Relaxed structures from a DFT study of antisite disorder in Al2Ca (Fd-3m); long-range order parameter 0.76, where 1 is ordered and 0 random

They can include metastable forms, forms that only their symmetry keeps from distorting, and reference structures, such as a clean host or a free molecule. Many lattices were held, and may come from another functional. Learned potentials proposed many of the starting structures, and made any amorphous part.

A periodic cell (136 Al and 68 Ca atoms), relaxed in PBEsol with the lattice free:
204
Lattice="3.9228 -12.0546 8.0534 -12.0399 -8.0956 -3.9798 8.0369 -7.9981 -16.1452" pbc="T T T"
Al -2.826 -15.056 -19.155
Al 2.857 -11.159 -17.14
Al -1.008 -15.087 -16.953
Ca -4.013 -15.946 -16.065
Ca -0.134 -12.134 -15.889
Ca 6.858 -8.765 -15.261
Al -3.036 -19.106 -15.121
Al -1.047 -17.067 -15.096
Al 0.906 -15.127 -14.977
Al 2.84 -13.134 -15.015
Al 4.55 -10.943 -14.971
Ca 1.958 -18.056 -14.058
Ca -2.022 -22.116 -13.992
Al -1.966 -14.26 -14.035
Ca 1.772 -10.102 -13.97
Ca 5.688 -14.121 -13.764
Ca 7.188 -11.321 -13.611
Al -3.043 -17.064 -13.151
Al 0.897 -21.068 -13.108
Al -1.118 -19.108 -13.144
Al -5.047 -15.098 -13.138
Al -7.003 -13.095 -13.108
Al 4.903 -17.08 -13.02
Al 2.842 -15.089 -13.011
Al 0.86 -13.097 -13.03
Al -1.111 -11.071 -13.027
Al 4.822 -9.058 -13.031
Al 9.077 -13.375 -12.868
Ca -3.986 -12.169 -12.199
Ca 3.885 -20.095 -12.08
Ca -0.1 -16.134 -12.099
Ca -0.041 -24.149 -11.985
Ca 3.834 -12.062 -11.959
Ca 7.932 -16.148 -11.872
Al -5.08 -17.154 -11.195
Al -1.1 -13.116 -11.161
Al 0.89 -19.076 -11.109
Al 2.91 -17.071 -11.086
Al -2.995 -15.203 -11.138
Al -6.972 -11.07 -11.142
Al 4.91 -7 -11.064
Ca 3.231 -25.055 -10.971
Al -1.172 -21.009 -11.049
Al 4.858 -15.062 -10.96
Al 6.957 -13.069 -11.04
Al 0.914 -11.027 -11.006
Al 2.942 -9.048 -11.019
Al -2.178 -18.192 -10.675
Ca 6 -10.008 -10.164
Ca 5.841 -18.095 -10.133
Ca -5.967 -14.157 -10.117
Ca 1.742 -22.001 -10.03
Ca 1.786 -14.046 -10.05
Ca -2.01 -10.104 -10.049
Al -1.183 -16.13 -9.155
Al -1.178 -23.053 -9.084
Al 4.827 -21.232 -9.108
Al 2.722 -19.15 -9.146
Al -4.93 -11.079 -9.124
Al 0.872 -25.097 -9.003
Al -3.252 -21.089 -9.033
Al 1.198 -16.99 -9.027
Al 6.903 -14.985 -9.021
Al 4.909 -13.058 -9.026
Al 2.956 -11.006 -9.045
Al 0.982 -9.008 -9.016
Al -1.02 -7.041 -9.026
Ca 9.047 -17.297 -8.661
Ca -2.661 -13.588 -8.554
Ca -4.029 -16.737 -8.288
Ca -0.423 -19.691 -8.196
Ca -8.002 -12.021 -8.203
Ca 7.883 -12.003 -8.061
Ca -3.969 -8.052 -8.086
Ca 3.995 -8 -8.079
Ca 7.697 -20.212 -8.038
Ca 3.872 -15.922 -8.014
Ca 0.108 -11.883 -7.893
Al -1.152 -25.133 -7.201
Al -5.193 -12.842 -7.152
Al 4.958 -10.997 -7.153
Al 0.833 -23.09 -7.051
Al 0.826 -14.905 -7.101
Al -8.927 -9.072 -7.076
Al 1.043 -7.004 -7.066
Al 3.048 -4.981 -7.105
Al 2.697 -21.174 -7.048
Ca 4.727 -19.049 -7.026
Al -6.901 -15.169 -7.038
Al 8.788 -14.872 -6.968
Al 2.927 -12.994 -7.042
Al -2.961 -11.003 -6.996
Al -0.958 -9.005 -7.022
Al -3.351 -19.441 -6.881
Al 6.827 -16.967 -6.823
Al -1.415 -16.426 -6.385
Ca -2.065 -22.197 -6.128
Ca -6.317 -18.392 -6.138
Ca 5.777 -14.011 -5.987
Ca -5.932 -9.999 -6.03
Ca 2.149 -10.038 -5.969
Ca -1.987 -6.021 -6.038
Ca 1.586 -17.909 -5.918
Al -4.083 -14.849 -5.885
Al 9.391 -18.392 -5.649
Al -1.493 -13.552 -5.623
Al -6.934 -12.969 -5.241
Al -1.261 -19.115 -5.071
Al -3.573 -17.463 -5.14
Al -8.885 -11.032 -5.138
Al -10.873 -9.026 -5.126
Al -2.959 -9.046 -5.058
Al 5.006 -9.017 -5.119
Al -4.959 -7.061 -5.062
Al 3.089 -6.978 -5.084
Al 1.065 -4.964 -5.112
Al 0.816 -21.088 -5.035
Al 2.857 -14.971 -5.013
Al 6.622 -11.258 -5.024
Al -0.912 -10.917 -4.98
Al 6.805 -19.116 -4.874
Al 4.81 -16.974 -4.915
Al 1.15 -12.828 -4.94
Al -3.767 -20.574 -4.326
Al 0.213 -15.465 -4.324
Ca 0.127 -8.02 -4.151
Ca -4.015 -12.164 -4.082
Ca 7.899 -16.076 -4.035
Ca -7.838 -8.005 -4.004
Ca 3.768 -20.076 -3.903
Ca -6.285 -15.757 -3.759
Al 3.933 -12.387 -3.848
Al -5.006 -18.533 -3.251
Ca -2.805 -15.251 -3.279
Al 1.118 -2.927 -3.206
Al -1.107 -21.158 -3.081
Al 3.044 -9.023 -3.107
Al -2.958 -7.105 -3.075
Al -0.847 -5.013 -3.131
Al 0.844 -19.113 -3.012
Al 2.775 -17.086 -2.998
Al 4.816 -15.129 -2.998
Al 6.803 -13.207 -3.017
Al -6.882 -10.997 -3.016
Al -4.994 -9.007 -3.008
Ca -8.829 -13.288 -2.944
Al -0.927 -12.932 -2.94
Al 0.938 -10.917 -2.921
Ca 2.097 -5.865 -2.16
Ca -2.081 -18.287 -2.063
Ca -2.108 -10.062 -2.082
Ca 5.877 -18.084 -1.966
Ca 1.863 -14.152 -2.048
Ca -9.845 -9.956 -2.046
Al -5.71 -13.56 -1.528
Al -0.715 -7.258 -1.376
Al -6.194 -6.235 -1.402
Al 2.99 -11.335 -1.325
Al 4.896 -13.201 -1.058
Al -2.984 -21.161 -0.988
Al 0.882 -17.131 -0.986
Al 6.941 -15.085 -1.029
Al -2.999 -13.032 -0.984
Al -7.193 -17.206 -0.95
Al -1.006 -15.025 -0.913
Al -4.996 -10.963 -0.928
Al -6.978 -9.024 -0.928
Al -5.106 -19.043 -0.761
Ca -2.621 -5.019 -0.72
Al 0.483 -3.514 -0.566
Ca -4.146 -16.029 -0.082
Ca 2.301 -8.626 -0.053
Ca 3.916 -16.086 -0.001
Ca -4.116 -8.08 0.035
Ca 0.09 -12.057 0.079
Ca -8.016 -12.048 0.103
Al 0.302 -5.898 0.699
Al -7.087 -15.026 0.877
Al 2.966 -13.12 0.947
Al 4.445 -10.848 0.943
Al -3.009 -19.123 0.972
Al -1.056 -17.095 0.991
Al 0.929 -15.093 0.995
Al -3.021 -11.064 1.025
Al -5.018 -12.994 1.089
Ca -0.768 -8.88 1.1
Ca 6.098 -13.763 1.798
Ca -6.029 -18.057 1.97
Ca -2.023 -14.045 1.979
Al 1.686 -10.398 2.52
Al -3.004 -17.017 2.819
Al -5.093 -15.036 2.917
Al 2.987 -15.044 2.957
Al 0.956 -13.121 3.038
Al -1.123 -11.135 3.11
Al 2.76 -7.367 3.072
Ca 3.956 -12.103 3.867
Ca -0.19 -16.224 4.108
Al -2.991 -14.864 4.872
Al -1.073 -13.099 4.998
Al 2.921 -9.135 5.005
Al 0.918 -11.186 5.091
Ca 1.992 -14.102 5.904
Al 3.218 -11.103 6.7

A periodic cell (136 Al and 68 Ca atoms), relaxed in PBEsol with the lattice free:
204
Lattice="7.9378 -12.0166 4.0078 -16.0496 -4.0625 4.1838 0.1039 -7.9939 -16.1881" pbc="T T T"
Al -0.937 -9.027 -15.114
Ca -5.929 -10.047 -14.209
Al 3.02 -15.011 -13.182
Al 1.043 -13.006 -13.165
Al -8.993 -11.067 -13.104
Al -0.926 -11.008 -13.13
Al -2.86 -9.095 -13.128
Ca 0.029 -15.972 -12.24
Ca -3.978 -12.029 -12.121
Ca 0.075 -7.99 -12.122
Ca -12.031 -12.113 -11.894
Al 2.911 -17.034 -11.411
Al 0.802 -19.022 -11.205
Al 5.068 -15.068 -11.196
Al -3.001 -15.05 -11.118
Al -0.963 -12.989 -11.138
Al -7 -11.064 -11.08
Al 1.117 -11.033 -11.092
Al -4.97 -9.085 -11.095
Al -2.885 -6.955 -11.085
Al -5.032 -17.029 -11.025
Al -8.974 -13.041 -11.032
Al -11.009 -15.122 -10.906
Ca 2.029 -14.052 -10.269
Ca -2.172 -18.06 -10.182
Ca 6.044 -18.026 -10.213
Ca -1.955 -10.061 -10.198
Ca -5.989 -14.043 -10.081
Ca -9.978 -10.064 -10.054
Ca -10.022 -18.102 -9.939
Ca -14.002 -14.093 -9.916
Ca 3.013 -19.02 -9.251
Al 0.827 -17.05 -9.305
Al -0.948 -6.827 -9.252
Al -1.077 -15.05 -9.24
Al -3.009 -13.018 -9.151
Al -4.984 -11.01 -9.154
Al 1.223 -9.026 -9.225
Al -3.126 -21.144 -9.072
Al 3.204 -11.077 -9.114
Al -6.986 -9.05 -9.101
Al -7.007 -17.042 -8.961
Al -8.962 -15.056 -8.968
Al -10.977 -13.068 -8.989
Al -12.966 -11.065 -8.994
Al -5.1 -19.031 -8.914
Ca -0.129 -20.114 -8.115
Ca -4.084 -16.082 -8.06
Ca 4.13 -15.921 -8.101
Ca -7.982 -12.042 -8.052
Ca 0.106 -11.984 -8.128
Ca -4.027 -7.981 -8.111
Ca -11.967 -16.057 -7.969
Ca -7.979 -20.015 -7.89
Al -3.061 -19.094 -7.118
Al -1.172 -17.165 -7.13
Al 6.998 -16.877 -7.133
Ca 0.947 -15.107 -7.093
Al 3.117 -13.058 -7.081
Al -4.982 -12.985 -7.102
Al -10.959 -11.051 -7.054
Al -3.023 -11.063 -7.121
Al -8.962 -9.053 -7.116
Ca -0.955 -8.948 -7.148
Al -6.944 -7.04 -7.094
Ca 1.208 -6.807 -7.099
Al -5.023 -21.089 -7.036
Al -6.977 -15.019 -7.047
Al -12.921 -13.069 -6.968
Al -7.078 -23.082 -6.918
Al -8.897 -17.066 -6.931
Ca -2.138 -14.037 -6.161
Al -6.019 -17.985 -6.075
Ca -5.937 -10 -6.098
Ca -13.942 -9.948 -6.12
Ca 1.966 -18.141 -6.036
Ca -9.848 -14.133 -5.954
Ca -1.994 -5.844 -5.96
Ca 2.334 -10.122 -5.921
Al 5.593 -14.445 -5.83
Al -11.081 -17.213 -5.168
Al -3.118 -17.067 -5.162
Al -10.917 -9.061 -5.178
Al -1.048 -19.091 -5.104
Al -5.04 -15.048 -5.146
Al -6.964 -12.986 -5.068
Al -8.97 -11.022 -5.058
Al -0.764 -2.964 -5.11
Al -7.044 -21.022 -5.011
Al -9.003 -19.017 -4.986
Al 4.98 -17.015 -5.041
Al 3.008 -15.102 -4.971
Al 1.238 -12.949 -5.029
Al -0.9 -10.946 -5.037
Al -3.017 -8.973 -4.959
Al -4.925 -6.962 -5.033
Al 1.208 -5.029 -4.74
Al -7.578 -16.27 -4.411
Al 3.896 -12.442 -4.333
Ca -4.09 -19.999 -4.167
Ca -7.962 -8.019 -4.197
Ca -4.007 -11.993 -4.05
Ca 0.008 -16.175 -4.015
Ca -11.868 -12.067 -4.035
Ca -3.783 -3.821 -3.906
Ca 0.113 -7.952 -3.839
Al -10.918 -7.015 -3.436
Al -12.889 -8.849 -3.28
Al -5.057 -17.006 -3.176
Al -7.036 -19.008 -3.144
Al -3.094 -15.111 -3.121
Al -6.915 -11.069 -3.102
Al -8.908 -5.036 -3.082
Al 3.017 -17.041 -3.017
Al 5.002 -15.04 -3.042
Ca -0.946 -13.07 -3.042
Al 1.177 -10.957 -2.983
Al -4.913 -8.988 -3.029
Al -2.957 -6.885 -2.994
Al -0.962 -4.943 -2.992
Al -8.967 -12.801 -2.87
Al 2.977 -8.959 -2.873
Ca -10.334 -15.609 -2.745
Ca -2.022 -18.069 -2.218
Ca -6.048 -14.055 -2.19
Ca 2.19 -13.976 -2.027
Ca -1.972 -9.864 -1.99
Ca -5.892 -5.862 -2.048
Ca -10.361 -9.942 -1.86
Al 1.872 -6.068 -1.721
Al -2.242 -1.803 -1.599
Al -7.405 -16.893 -1.517
Ca -13.35 -6.478 -1.373
Al -5.137 -18.858 -1.139
Al -0.924 -15.217 -1.071
Al 5.058 -12.983 -1.086
Al 1.099 -17.04 -1.041
Ca -7.142 -8.941 -0.971
Al -1.006 -6.888 -1.005
Al -2.985 -4.939 -0.953
Al -3.021 -13.011 -0.904
Al -10.901 -12.941 -0.882
Al -4.941 -11.065 -0.876
Al 2.994 -10.97 -0.877
Al 1.003 -8.899 -0.917
Al -4.949 -2.931 -0.932
Ca -9.815 -6.789 -0.702
Al -8.692 -14.568 -0.648
Al -12.987 -11.067 -0.598
Ca -3.897 -16.097 -0.198
Ca -8.036 -19.715 -0.003
Ca -7.965 -3.989 -0.013
Ca -0.072 -3.971 -0.024
Ca 0.133 -11.9 0.115
Ca 3.861 -8.067 0.11
Ca -4.034 -7.952 0.088
Ca -7.983 -11.923 0.292
Al -9.563 -16.935 0.413
Al -12.24 -8.56 0.838
Al 1.111 -14.988 0.944
Al -1.021 -8.837 0.945
Al -2.784 -10.833 0.958
Al 0.939 -6.915 0.989
Al -3.004 -3.008 1.039
Al 3.065 -13.006 1.079
Al 4.95 -11.056 1.056
Al -5.023 -4.983 1.065
Al 2.945 -5.048 1.086
Al -11.045 -11.165 1.247
Al -7.188 -6.929 1.209
Ca -7.012 -15.712 1.336
Al -1.534 -14.24 1.336
Al -9.162 -9.104 1.336
Al -14.971 -7.209 1.323
Al -13.166 -5.205 1.502
Ca -4.475 -13.172 1.778
Ca -2.054 -5.957 2.037
Ca -10.218 -14.155 2.099
Al 2.288 -10.378 2.189
Ca -5.976 -10.07 2.322
Ca -10.214 -6.216 2.42
Al -2.951 -15.968 2.758
Al -0.695 -10.713 2.787
Al 1.083 -12.943 2.997
Al 4.907 -9.081 3.015
Al -3.054 -9.006 3.043
Al 6.791 -11.089 3.11
Al -5.102 -7.042 3.087
Al -7.094 -5.028 3.11
Al -9.136 -11.097 3.261
Al -11.145 -9.18 3.312
Al -13.135 -7.204 3.334
Al -15.143 -5.125 3.344
Al -7.093 -13.11 3.355
Al -5.317 -15.316 3.697
Al 4.125 -12.238 4.177
Ca -8.102 -8.091 4.216
Ca -1.788 -13.072 4.301
Ca -8.242 -16.322 4.533
Al -4.678 -11.79 4.674
Al -9.144 -13.126 5.233
Al -7.215 -11.062 5.3
Al -3.236 -15.484 5.388
Ca -6.218 -14.079 6.338

A periodic cell (136 Al and 68 Ca atoms), relaxed in PBEsol with the lattice free:
204
Lattice="0.0401 16.0656 -0.0177 4.0016 -3.9886 -16.0966 -16.0733 -4.0521 -4.025" pbc="T T T"
Al -11.129 0.929 -19.139
Al -9.11 3.025 -19.117
Al -11.113 -6.952 -19.018
Al -9.074 -4.958 -19.023
Ca -6.1 2.058 -18.227
Ca -10.038 -2.029 -18.073
Ca -10.059 6.008 -18.027
Ca -6.237 -5.855 -17.849
Al -9.118 0.938 -17.33
Al -11.119 -5.008 -17.08
Al -5.054 -2.979 -17.074
Al -7.034 -0.982 -17.136
Al -11.098 3.01 -17.08
Al -2.931 3.109 -17.083
Al -5.021 5.056 -17.118
Al -9.075 9.156 -17.06
Al -3.035 -4.92 -16.951
Al -0.888 1.116 -17.012
Al -7.115 7.131 -17.034
Al -0.924 9.068 -16.977
Ca -11.984 -0.047 -16.267
Al -0.045 3.867 -16.228
Ca -7.925 4.231 -16.181
Ca -0.02 -3.979 -16.056
Ca -4.004 -0.038 -16.057
Ca 3.9 -0.018 -16.103
Ca -12.075 8.104 -16.094
Al -8.439 -4.096 -16.033
Ca 3.855 7.843 -15.932
Ca -4.163 7.942 -15.934
Al -9.107 -1.13 -15.186
Al -4.893 3.108 -15.174
Al -2.954 5.037 -15.156
Al -9.103 7.208 -15.155
Al -11.037 -3.025 -15.124
Al -0.988 -1.001 -15.114
Al 1.004 1.001 -15.119
Ca -7.239 1.203 -15.055
Al 2.965 2.955 -15.137
Al -11.03 5.115 -15.096
Al -0.993 6.996 -15.1
Al 0.988 9.065 -15.088
Al -5.061 -5.077 -14.997
Al -13.042 -5.029 -15.044
Al -3.043 -3.015 -15.042
Al -7.065 9.121 -15.035
Al 2.92 11.081 -14.986
Al -12.911 3.239 -14.939
Al 1.633 5.553 -14.552
Ca -6.209 -2.223 -14.219
Ca -1.972 2.107 -14.244
Ca -10.297 1.952 -14.091
Ca -2.013 10.021 -14.062
Ca 1.954 -1.971 -14.035
Ca -10.048 10.099 -14.012
Al -5.668 6.023 -13.783
Al 0.954 2.947 -13.266
Al -5.133 0.698 -13.215
Al -1.049 4.962 -13.199
Al -9.14 -3.073 -13.087
Al -1.01 -2.986 -13.05
Al -11.027 -1.083 -13.095
Al -3.034 -1.078 -13.118
Al 3.029 1.013 -13.07
Ca -8.72 4.96 -13.119
Al -2.961 7.002 -13.085
Al -11.017 7.091 -13.063
Al -5.013 8.943 -13.074
Al -12.96 9.084 -13.058
Al 1.027 11.042 -13.068
Al 3.062 9.103 -13.017
Al -7.028 10.98 -12.993
Al -13.018 1.004 -12.948
Al -6.263 3.212 -12.887
Al -3.735 4.338 -12.449
Ca 0.114 8.03 -12.238
Ca -4.147 -4.048 -12.107
Ca 0.083 0.032 -12.102
Ca -7.884 8.071 -12.062
Ca -8.095 -0.088 -12.043
Al -12.016 -4.098 -11.934
Ca -12.063 4.01 -11.943
Ca 1.253 5.165 -11.309
Al -7.09 -3 -11.153
Ca -3.12 1.314 -11.22
Al -2.949 8.872 -11.155
Al -13.007 -1.165 -11.116
Al -5.09 -1.067 -11.126
Al -11.092 0.926 -11.1
Al -0.819 3.098 -11.082
Al -11.018 9.043 -11.067
Al -9.074 11.014 -11.127
Al -0.856 11.029 -11.143
Al 1.016 -2.955 -11.031
Al -9.067 2.911 -10.967
Al -4.954 6.951 -11.044
Al -13.02 7.077 -11.037
Al -6.861 4.988 -10.855
Al -5.76 9.666 -10.382
Al -13.732 10.258 -10.311
Ca -10.105 -2.121 -10.097
Ca -1.928 -1.969 -10.061
Al -14.147 2.456 -10.111
Ca -2.032 5.957 -10.101
Ca 2.137 1.907 -9.972
Ca -6.103 2.013 -10.032
Ca -10.014 6.053 -10
Ca 2.048 10.115 -10.021
Ca -3.064 11.021 -9.155
Al -13.063 -3.069 -9.148
Al -7.068 -1.066 -9.076
Al -9.105 0.971 -9.086
Al -0.93 1.035 -9.051
Al -11.061 3.033 -9.06
Al -13.055 5.047 -9.074
Al -6.977 7.13 -9.066
Al -9.034 9.005 -9.1
Al -0.871 8.993 -9.127
Al -11.03 10.984 -9.105
Al -5.064 -2.874 -9.046
Al 1.086 -0.975 -9.011
Al -4.979 5.032 -8.993
Al 1.092 7.127 -9.009
Al -2.907 3.055 -8.855
Ca -7.775 11.82 -8.353
Ca -12.223 0.062 -8.265
Ca -12.113 8.038 -8.153
Ca -4.056 8.074 -8.078
Ca -3.98 0.002 -8.03
Ca -8.022 4.023 -7.991
Ca 0.183 4.095 -7.975
Ca 0.233 12.227 -7.915
Al -13.191 3.017 -7.351
Al -11.181 -3.023 -7.215
Al -9.156 -0.915 -7.187
Al -13.045 10.946 -7.227
Al -7.036 0.975 -7.07
Al 1.011 1.023 -7.085
Al -5.059 2.873 -7.072
Al -11.025 5.013 -7.056
Al -9.067 7.051 -7.053
Al -15.024 8.892 -7.098
Al -0.916 -1.002 -7.03
Al -15.131 0.92 -7.028
Al -0.907 7.15 -6.998
Al -7.037 8.993 -7.016
Al 1.05 9.091 -7.038
Al -4.978 11.034 -6.984
Al -2.918 13.127 -7.011
Ca -3.012 4.993 -6.628
Ca -14.056 -2.012 -6.098
Ca -5.937 -1.978 -6.14
Ca -10.072 2.066 -6.088
Ca -6.057 6.08 -6.08
Ca -10.12 9.94 -6.138
Ca -1.978 1.927 -5.984
Ca -1.904 10.118 -6.011
Ca -13.97 5.841 -5.934
Ca -9.091 -3.108 -5.203
Al -5.061 0.887 -5.071
Al -7.063 2.873 -5.127
Al -15.375 3.006 -5.138
Al -9.126 5.023 -5.056
Al -0.537 5.191 -5.09
Al -11.081 7.012 -5.061
Al -13.011 8.875 -5.086
Al -6.907 10.927 -5.129
Al -2.979 -1.022 -5.045
Al -11.096 -0.936 -5.013
Ca -13.067 1.286 -4.989
Al 0.963 2.89 -5.044
Al -2.893 7.332 -4.966
Al -5.021 9.023 -5.039
Ca -15.077 10.976 -5.019
Al 1.038 11.07 -4.99
Al -0.95 13.041 -5.003
Ca 0.066 -0.089 -4.172
Al -4.265 3.406 -4.201
Ca -8.11 0.115 -4.015
Ca -8.08 8.125 -4.031
Ca 0.022 8.104 -4.018
Ca -3.924 12.029 -4.036
Ca -12.041 12.113 -3.942
Al -11.72 3.832 -3.734
Al -3.048 0.979 -3.059
Al -1.058 2.926 -3.087
Ca -6.809 4.979 -3.098
Al -4.976 -0.958 -3.021
Al -9.062 3.005 -3.029
Al -11.086 9.019 -3.018
Al -2.987 9.079 -2.977
Al -10.986 1.044 -2.893
Al -4.875 7.183 -2.917
Al -9.186 10.956 -2.904
Al -0.991 11.031 -2.949
Ca -7.008 12.992 -2.9
Ca -2.144 5.875 -2.235
Ca -5.976 1.913 -2.006
Ca -2.063 14.002 -2.024
Ca -5.919 9.948 -1.913
Al -1.113 1.064 -0.973
Al -3.043 2.968 -1.034
Al -1.108 8.971 -0.987
Al -3.015 10.984 -0.952
